Relaxed structures from a DFT study of CH3NCH adsorbed on Al-terminated γ-TiAl(110)

They can include metastable forms and reference structures, such as a clean host or a free molecule. Learned potentials proposed many of the starting structures, and made any amorphous part.

A slab (Al48C2H4NTi36), relaxed in rev-vdW-DF2 with the first 48 atoms held:
91
Lattice="12.1905 0 0 -4.0635 11.2331 0 0 0 25" pbc="T T F"
Al 0 1.404 6
Al 4.064 1.404 6
Al 8.127 1.404 6
Al 0 4.212 6
Al 4.064 4.212 6
Al 8.127 4.212 6
Al 0 7.021 6
Al 4.064 7.021 6
Al 8.127 7.021 6
Al 0 9.829 6
Al 4.064 9.829 6
Al 8.127 9.829 6
Ti 2.032 0 7.404
Ti 6.095 0 7.404
Ti 10.159 0 7.404
Ti 2.032 2.808 7.404
Ti 6.095 2.808 7.404
Ti 10.159 2.808 7.404
Ti -2.032 5.617 7.404
Ti 2.032 5.617 7.404
Ti 6.095 5.617 7.404
Ti -2.032 8.425 7.404
Ti 2.032 8.425 7.404
Ti 6.095 8.425 7.404
Al 0 1.404 8.808
Al 4.064 1.404 8.808
Al 8.127 1.404 8.808
Al 0 4.212 8.808
Al 4.064 4.212 8.808
Al 8.127 4.212 8.808
Al 0 7.021 8.808
Al 4.064 7.021 8.808
Al 8.127 7.021 8.808
Al 0 9.829 8.808
Al 4.064 9.829 8.808
Al 8.127 9.829 8.808
Ti 2.032 0 10.212
Ti 6.095 0 10.212
Ti 10.159 0 10.212
Ti 2.032 2.808 10.212
Ti 6.095 2.808 10.212
Ti 10.159 2.808 10.212
Ti -2.032 5.617 10.212
Ti 2.032 5.617 10.212
Ti 6.095 5.617 10.212
Ti -2.032 8.425 10.212
Ti 2.032 8.425 10.212
Ti 6.095 8.425 10.212
Al -0.002 1.406 11.632
Al -0.003 4.2 11.622
Al 4.049 4.22 11.63
Al 8.133 4.2 11.625
Al -0.002 7.038 11.617
Al 4.056 7.027 11.641
Al 8.139 6.997 11.617
Al 4.058 9.829 11.634
Al 8.134 9.823 11.613
Al 0.009 9.858 11.646
Al 4.058 1.397 11.666
Al 8.127 1.389 11.676
Ti 1.991 0.004 13.048
Ti 6.093 2.833 13.037
Ti -1.991 5.601 13.008
Ti 1.963 5.642 13.016
Ti -2.051 8.424 13.002
Ti 6.178 8.374 13.024
Ti 6.127 11.183 13.04
Ti 2.027 2.814 13.065
Ti 10.144 2.793 13.063
Ti 6.102 5.598 13.054
Ti 1.997 8.463 13.06
Ti 6.157 0.039 13.267
Al -0.011 4.207 14.348
Al 8.195 4.216 14.344
Al 3.945 4.274 14.332
Al 4.058 7.014 14.335
Al 8.169 6.98 14.35
Al 4.173 9.715 14.302
Al -0.1 9.818 14.346
Al -0.01 1.4 14.361
Al -0.022 7.035 14.353
Al 8.146 9.802 14.353
Al 3.845 1.395 14.537
Al 8.494 1.331 14.599
C 5.85 1.59 14.794
H 6.147 2.703 14.977
N 6.817 0.73 15.343
C 6.56 0.1 16.64
H 1.496 10.868 16.653
H 3.244 10.545 16.831
H 6.618 0.85 17.447

A slab (Al48C2H4NTi36), relaxed in rev-vdW-DF2 with the first 48 atoms held:
91
Lattice="12.1905 0 0 -4.0635 11.2331 0 0 0 25" pbc="T T F"
Al 0 1.404 6
Al 4.064 1.404 6
Al 8.127 1.404 6
Al 0 4.212 6
Al 4.064 4.212 6
Al 8.127 4.212 6
Al 0 7.021 6
Al 4.064 7.021 6
Al 8.127 7.021 6
Al 0 9.829 6
Al 4.064 9.829 6
Al 8.127 9.829 6
Ti 2.032 0 7.404
Ti 6.095 0 7.404
Ti 10.159 0 7.404
Ti 2.032 2.808 7.404
Ti 6.095 2.808 7.404
Ti 10.159 2.808 7.404
Ti -2.032 5.617 7.404
Ti 2.032 5.617 7.404
Ti 6.095 5.617 7.404
Ti -2.032 8.425 7.404
Ti 2.032 8.425 7.404
Ti 6.095 8.425 7.404
Al 0 1.404 8.808
Al 4.064 1.404 8.808
Al 8.127 1.404 8.808
Al 0 4.212 8.808
Al 4.064 4.212 8.808
Al 8.127 4.212 8.808
Al 0 7.021 8.808
Al 4.064 7.021 8.808
Al 8.127 7.021 8.808
Al 0 9.829 8.808
Al 4.064 9.829 8.808
Al 8.127 9.829 8.808
Ti 2.032 0 10.212
Ti 6.095 0 10.212
Ti 10.159 0 10.212
Ti 2.032 2.808 10.212
Ti 6.095 2.808 10.212
Ti 10.159 2.808 10.212
Ti -2.032 5.617 10.212
Ti 2.032 5.617 10.212
Ti 6.095 5.617 10.212
Ti -2.032 8.425 10.212
Ti 2.032 8.425 10.212
Ti 6.095 8.425 10.212
Al -0.009 1.391 11.615
Al 4.085 1.433 11.626
Al 8.139 1.401 11.623
Al -0.015 4.224 11.619
Al 8.135 4.211 11.637
Al -0.013 7.029 11.625
Al 4.062 7.001 11.637
Al 8.126 7.012 11.639
Al 4.071 9.81 11.629
Al 8.135 9.82 11.631
Al -0.001 9.856 11.635
Al 4.051 4.193 11.655
Ti 6.133 0.005 13.015
Ti 1.934 2.806 13.002
Ti 10.174 2.796 13.023
Ti 1.993 5.634 13.046
Ti -2.018 8.445 13.037
Ti 1.992 8.436 13.023
Ti 6.112 11.196 13.015
Ti 2.018 0.034 13.07
Ti 6.197 2.815 13.149
Ti -2.027 5.62 13.063
Ti 6.055 5.554 13.083
Ti 6.115 8.385 13.056
Al 4.089 1.448 14.284
Al 8.169 7.015 14.35
Al 4.068 9.807 14.342
Al 8.22 1.337 14.351
Al -0.026 1.395 14.356
Al -0.015 4.214 14.362
Al 8.265 4.159 14.416
Al -0.015 7.04 14.358
Al 4.009 7.066 14.35
Al 8.123 9.819 14.358
Al 0.029 9.862 14.359
Al 3.776 4.33 14.48
C 5.979 4.169 14.838
N 5.077 3.086 15.261
H 6.247 4.781 15.717
C 5.328 2.597 16.63
H 6.325 2.127 16.68
H 4.571 1.849 16.916
H 5.28 3.436 17.344

A slab (Al48C2H4NTi36), relaxed in rev-vdW-DF2 with the first 48 atoms held:
91
Lattice="12.1905 0 0 -4.0635 11.2331 0 0 0 25" pbc="T T F"
Al 0 1.404 6
Al 4.064 1.404 6
Al 8.127 1.404 6
Al 0 4.212 6
Al 4.064 4.212 6
Al 8.127 4.212 6
Al 0 7.021 6
Al 4.064 7.021 6
Al 8.127 7.021 6
Al 0 9.829 6
Al 4.064 9.829 6
Al 8.127 9.829 6
Ti 2.032 0 7.404
Ti 6.095 0 7.404
Ti 10.159 0 7.404
Ti 2.032 2.808 7.404
Ti 6.095 2.808 7.404
Ti 10.159 2.808 7.404
Ti -2.032 5.617 7.404
Ti 2.032 5.617 7.404
Ti 6.095 5.617 7.404
Ti -2.032 8.425 7.404
Ti 2.032 8.425 7.404
Ti 6.095 8.425 7.404
Al 0 1.404 8.808
Al 4.064 1.404 8.808
Al 8.127 1.404 8.808
Al 0 4.212 8.808
Al 4.064 4.212 8.808
Al 8.127 4.212 8.808
Al 0 7.021 8.808
Al 4.064 7.021 8.808
Al 8.127 7.021 8.808
Al 0 9.829 8.808
Al 4.064 9.829 8.808
Al 8.127 9.829 8.808
Ti 2.032 0 10.212
Ti 6.095 0 10.212
Ti 10.159 0 10.212
Ti 2.032 2.808 10.212
Ti 6.095 2.808 10.212
Ti 10.159 2.808 10.212
Ti -2.032 5.617 10.212
Ti 2.032 5.617 10.212
Ti 6.095 5.617 10.212
Ti -2.032 8.425 10.212
Ti 2.032 8.425 10.212
Ti 6.095 8.425 10.212
Al 4.068 1.407 11.638
Al 8.114 1.395 11.62
Al 0.018 4.188 11.626
Al 4.071 4.208 11.622
Al 8.122 4.23 11.618
Al 0.001 7.006 11.639
Al 4.062 7.025 11.618
Al 8.14 7.033 11.638
Al -0.01 9.833 11.639
Al 4.053 9.833 11.623
Al 8.134 9.841 11.639
Al -0.009 1.423 11.654
Ti 6.116 2.822 13.031
Ti 10.066 2.815 13.002
Ti 2.065 5.609 13.009
Ti 6.098 5.639 13.013
Ti 2.035 8.432 13.023
Ti 6.06 8.426 13.026
Ti 6.069 11.217 13.045
Ti 6.086 0.006 13.063
Ti 1.994 0.052 13.083
Ti 2.122 2.799 13.144
Ti 10.16 5.599 13.081
Ti -2.005 8.429 13.066
Al 0.026 4.174 14.289
Al 4.146 4.271 14.347
Al 4.057 7.033 14.349
Al 8.118 1.402 14.361
Al 4.191 1.461 14.417
Al 8.108 4.226 14.359
Al 0.041 7.005 14.361
Al 8.116 7.025 14.351
Al 0.035 9.832 14.351
Al 4.045 9.829 14.353
Al 8.087 9.773 14.352
Al -0.278 1.283 14.48
C 1.916 1.451 14.839
N 1.011 2.533 15.264
H 2.183 0.84 15.718
C 1.266 3.019 16.633
H 2.268 3.479 16.682
H 0.516 3.774 16.921
H 1.212 2.18 17.346

A slab (Al48C2H4NTi36), relaxed in rev-vdW-DF2 with the first 48 atoms held:
91
Lattice="12.1905 0 0 -4.0635 11.2331 0 0 0 25" pbc="T T F"
Al 0 1.404 6
Al 4.064 1.404 6
Al 8.127 1.404 6
Al 0 4.212 6
Al 4.064 4.212 6
Al 8.127 4.212 6
Al 0 7.021 6
Al 4.064 7.021 6
Al 8.127 7.021 6
Al 0 9.829 6
Al 4.064 9.829 6
Al 8.127 9.829 6
Ti 2.032 0 7.404
Ti 6.095 0 7.404
Ti 10.159 0 7.404
Ti 2.032 2.808 7.404
Ti 6.095 2.808 7.404
Ti 10.159 2.808 7.404
Ti -2.032 5.617 7.404
Ti 2.032 5.617 7.404
Ti 6.095 5.617 7.404
Ti -2.032 8.425 7.404
Ti 2.032 8.425 7.404
Ti 6.095 8.425 7.404
Al 0 1.404 8.808
Al 4.064 1.404 8.808
Al 8.127 1.404 8.808
Al 0 4.212 8.808
Al 4.064 4.212 8.808
Al 8.127 4.212 8.808
Al 0 7.021 8.808
Al 4.064 7.021 8.808
Al 8.127 7.021 8.808
Al 0 9.829 8.808
Al 4.064 9.829 8.808
Al 8.127 9.829 8.808
Ti 2.032 0 10.212
Ti 6.095 0 10.212
Ti 10.159 0 10.212
Ti 2.032 2.808 10.212
Ti 6.095 2.808 10.212
Ti 10.159 2.808 10.212
Ti -2.032 5.617 10.212
Ti 2.032 5.617 10.212
Ti 6.095 5.617 10.212
Ti -2.032 8.425 10.212
Ti 2.032 8.425 10.212
Ti 6.095 8.425 10.212
Al 0.004 1.418 11.648
Al 4.07 1.415 11.64
Al 8.119 1.385 11.618
Al -0.003 4.223 11.644
Al 4.066 4.227 11.649
Al 8.123 4.197 11.598
Al -0.005 7.008 11.643
Al 4.063 7.004 11.649
Al 8.128 7.039 11.599
Al 0.005 9.822 11.645
Al 4.058 9.805 11.636
Al 8.127 9.853 11.625
Ti 10.079 5.616 12.934
Ti 2.054 0.035 13.042
Ti 6.128 2.805 13.023
Ti 10.113 2.771 13.017
Ti 6.19 5.619 13.028
Ti 6.129 8.425 13.026
Ti -2.061 8.47 13.018
Ti 2.042 11.21 13.039
Ti 6.065 11.218 13.035
Ti 2.051 2.832 13.07
Ti 2.035 8.393 13.067
Ti 1.928 5.614 13.221
Al 4.179 4.223 14.34
Al 4.173 7.007 14.337
Al -0.009 1.387 14.359
Al 4.093 1.427 14.366
Al 8.122 1.382 14.36
Al 8.167 4.203 14.354
Al 8.173 7.037 14.356
Al 4.071 9.794 14.364
Al -0.002 9.851 14.369
Al 8.132 9.855 14.351
Al -0.211 4.111 14.453
Al -0.215 7.118 14.457
C 1.194 5.615 15.199
N -0.15 5.614 15.726
H 1.966 5.616 15.982
C -0.377 5.613 17.173
H -1.46 5.618 17.361
H 0.062 4.715 17.637
H 0.071 6.506 17.64

A slab (Al48C2H4NTi36), relaxed in rev-vdW-DF2 with the first 48 atoms held:
91
Lattice="12.1905 0 0 -4.0635 11.2331 0 0 0 25" pbc="T T F"
Al 0 1.404 6
Al 4.064 1.404 6
Al 8.127 1.404 6
Al 0 4.212 6
Al 4.064 4.212 6
Al 8.127 4.212 6
Al 0 7.021 6
Al 4.064 7.021 6
Al 8.127 7.021 6
Al 0 9.829 6
Al 4.064 9.829 6
Al 8.127 9.829 6
Ti 2.032 0 7.404
Ti 6.095 0 7.404
Ti 10.159 0 7.404
Ti 2.032 2.808 7.404
Ti 6.095 2.808 7.404
Ti 10.159 2.808 7.404
Ti -2.032 5.617 7.404
Ti 2.032 5.617 7.404
Ti 6.095 5.617 7.404
Ti -2.032 8.425 7.404
Ti 2.032 8.425 7.404
Ti 6.095 8.425 7.404
Al 0 1.404 8.808
Al 4.064 1.404 8.808
Al 8.127 1.404 8.808
Al 0 4.212 8.808
Al 4.064 4.212 8.808
Al 8.127 4.212 8.808
Al 0 7.021 8.808
Al 4.064 7.021 8.808
Al 8.127 7.021 8.808
Al 0 9.829 8.808
Al 4.064 9.829 8.808
Al 8.127 9.829 8.808
Ti 2.032 0 10.212
Ti 6.095 0 10.212
Ti 10.159 0 10.212
Ti 2.032 2.808 10.212
Ti 6.095 2.808 10.212
Ti 10.159 2.808 10.212
Ti -2.032 5.617 10.212
Ti 2.032 5.617 10.212
Ti 6.095 5.617 10.212
Ti -2.032 8.425 10.212
Ti 2.032 8.425 10.212
Ti 6.095 8.425 10.212
Al -0.013 1.398 11.606
Al 4.059 1.422 11.647
Al 8.142 1.4 11.625
Al 0.017 4.232 11.63
Al 8.122 4.228 11.64
Al 0.018 7.008 11.632
Al 8.119 6.999 11.64
Al -0.013 9.849 11.618
Al 4.066 9.816 11.646
Al 8.131 9.814 11.614
Al 4.054 4.23 11.657
Al 4.054 7.002 11.655
Ti 6.102 0.019 13.029
Ti 1.94 2.77 13.004
Ti 6.173 2.787 13.03
Ti 10.175 2.818 13.008
Ti -1.996 5.618 13.015
Ti -2.021 8.413 13.009
Ti 6.164 8.433 13.028
Ti 1.954 8.474 13.004
Ti -2.084 11.227 13.016
Ti 6.133 11.218 13.019
Ti 2.089 5.618 13.232
Ti 5.986 5.612 13.259
Al 4.034 1.32 14.342
Al 4 3.923 14.349
Al 3.988 7.309 14.35
Al -0.028 9.841 14.347
Al 4.071 9.918 14.347
Al -0.021 1.393 14.357
Al 8.171 1.415 14.356
Al -0.026 4.201 14.358
Al 8.2 4.22 14.356
Al -0.024 7.041 14.361
Al 8.195 7.005 14.353
Al 8.147 9.808 14.36
C 4.919 5.623 15.14
N 3.44 5.609 15.261
H 5.426 5.624 16.116
H 1.789 5.506 16.567
C 2.878 5.615 16.628
H 3.116 6.562 17.14
H 3.293 4.779 17.216
